Relaxed crystal structures

CeHfNi8B2 (P6/mmm), relaxed in r2SCAN:
{"group": "P6/mmm", "cell": {"a": 4.85, "c": 6.971}, "sites": [["Ce", "1a", 0, 0, 0], ["Hf", "1b", 0, 0, 0.5], ["Ni", "2c", "1/3", "2/3", 0], ["Ni", "6i", 0.5, 0, 0.2944], ["B", "2d", "1/3", "2/3", 0.5]]}

Ni4B3 (C2/c), relaxed in r2SCAN:
{"group": "C2/c", "cell": {"a": 6.302, "b": 4.856, "c": 7.795, "beta": 101.69}, "sites": [["Ni", "8f", 0.0455, 0.2479, 0.4959], ["Ni", "8f", 0.207, 0.5713, 0.2914], ["B", "8f", 0.2353, 0.9241, 0.4399], ["B", "4e", 0, 0.9191, 0.25]]}

NiB (I41/amd), relaxed in r2SCAN:
{"group": "I4_1/amd", "origin": 2, "cell": {"a": 2.938, "c": 14.663}, "sites": [["Ni", "8e", 0, 0.25, 0.1763], ["B", "8e", 0, 0.25, 0.0343]]}

HfNiB4 (Cmmm), relaxed in r2SCAN:
{"group": "Cmmm", "cell": {"a": 7.097, "b": 9.073, "c": 3.247}, "sites": [["Hf", "4i", 0, 0.3038, 0], ["Ni", "4g", 0.1776, 0, 0], ["B", "4j", 0, 0.0952, 0.5], ["B", "4h", 0.3794, 0, 0.5], ["B", "8q", 0.2243, 0.159, 0.5]]}

NiB4 (Pnnm), relaxed in r2SCAN:
{"group": "Pnnm", "cell": {"a": 4.841, "b": 5.211, "c": 2.934}, "sites": [["Ni", "2a", 0, 0, 0], ["B", "4g", 0.2552, 0.31, 0], ["B", "4g", 0.1257, 0.6226, 0]]}

Ni2B (Fddd), relaxed in r2SCAN:
{"group": "Fddd", "origin": 2, "cell": {"a": 4.061, "b": 7.22, "c": 13.979}, "sites": [["Ni", "16g", 0.125, 0.125, 0.041], ["Ni", "16f", 0.125, 0.4607, 0.125], ["B", "16g", 0.125, 0.125, 0.5009]]}

NiB (Pnma), relaxed in r2SCAN:
{"group": "Pnma", "cell": {"a": 5.458, "b": 2.955, "c": 3.929}, "sites": [["Ni", "4c", 0.1793, 0.25, 0.1171], ["B", "4c", 0.0342, 0.25, 0.6165]]}

NiB (P213), relaxed in r2SCAN:
{"group": "P2_13", "cell": {"a": 3.994}, "sites": [["Ni", "4a", 0.1352, 0.1352, 0.1352], ["B", "4a", 0.8414, 0.8414, 0.8414]]}

CeB4 (P4/mbm), relaxed in r2SCAN:
{"group": "P4/mbm", "cell": {"a": 7.178, "c": 4.076}, "sites": [["Ce", "4g", 0.3134, 0.8134, 0], ["B", "4e", 0, 0, 0.2021], ["B", "4h", 0.0884, 0.5884, 0.5], ["B", "8j", 0.1756, 0.0386, 0.5]]}

CeB4 (P4/mbm), no spin, relaxed in r2SCAN:
{"group": "P4/mbm", "cell": {"a": 7.176, "c": 4.074}, "sites": [["Ce", "4g", 0.3134, 0.8134, 0], ["B", "4e", 0, 0, 0.202], ["B", "4h", 0.0884, 0.5884, 0.5], ["B", "8j", 0.1756, 0.0385, 0.5]]}
